Relaxed point defects in SnSiGe6 (P-42m)

Each is one defect in a periodic cell, named by the atoms that it adds and removes. Nearby atoms may have rearranged, and its site needn't be the most stable one. Unless it was free, the lattice is the bulk crystal's, which may come from another functional.

One interstitial Si atom (Ge36Si7Sn6, charge -4), loosely relaxed in r2SCAN+rVV10:
49
Lattice="-5.7407 -5.7407 5.7285 -5.7407 5.7407 5.7285 -5.7407 0 -11.4571" pbc="T T T"
Ge -8.543 0.039 -8.657
Ge -9.922 -1.472 -7.272
Ge -7.501 1.815 -7.219
Sn -5.878 0.14 -5.837
Si -8.695 -2.825 -5.683
Si -8.251 2.697 -5.035
Ge -10.202 -4.119 -4.268
Ge -7.277 -1.433 -4.282
Ge -12.845 -1.334 -4.256
Ge -10.019 1.454 -4.096
Ge -5.803 -2.864 -2.911
Ge -2.841 -0.01 -2.921
Ge -11.569 2.91 -2.875
Ge -11.486 -2.715 -2.746
Ge -8.661 -0.058 -2.735
Ge -5.433 2.704 -2.53
Ge -4.259 -1.479 -1.576
Ge -7.383 -4.202 -1.542
Ge -13.09 1.562 -1.467
Ge -10.073 4.284 -1.485
Ge -7.269 1.461 -1.373
Ge -10.009 -1.47 -1.262
Si -14.627 -0.954 0.041
Sn -5.698 -0.048 -0.001
Si -8.713 2.902 -0.028
Si -8.6 -2.863 0.08
Sn -11.756 -0.077 0.065
Ge -7.28 4.264 1.345
Ge -10.093 1.471 1.396
Ge -4.204 1.514 1.404
Ge -9.981 -4.296 1.452
Ge -7.237 -1.46 1.503
Ge -12.645 -1.574 2.05
Ge -14.498 -0.022 2.72
Ge -5.787 2.93 2.713
Ge -5.734 -2.837 2.85
Ge -8.639 0.04 2.852
Ge -7.188 -4.258 4.244
Ge -7.237 1.565 4.192
Ge -9.777 -1.475 4.433
Sn -11.535 0.047 5.6
Sn -5.644 0.088 5.622
Si -8.613 2.964 5.632
Si -8.415 -2.846 5.822
Ge -10.049 1.643 7.014
Ge -7.198 4.299 7.069
Ge -8.687 0.178 8.387
Ge -9.451 -1.929 9.372
Sn -11.32 -0.122 11.242
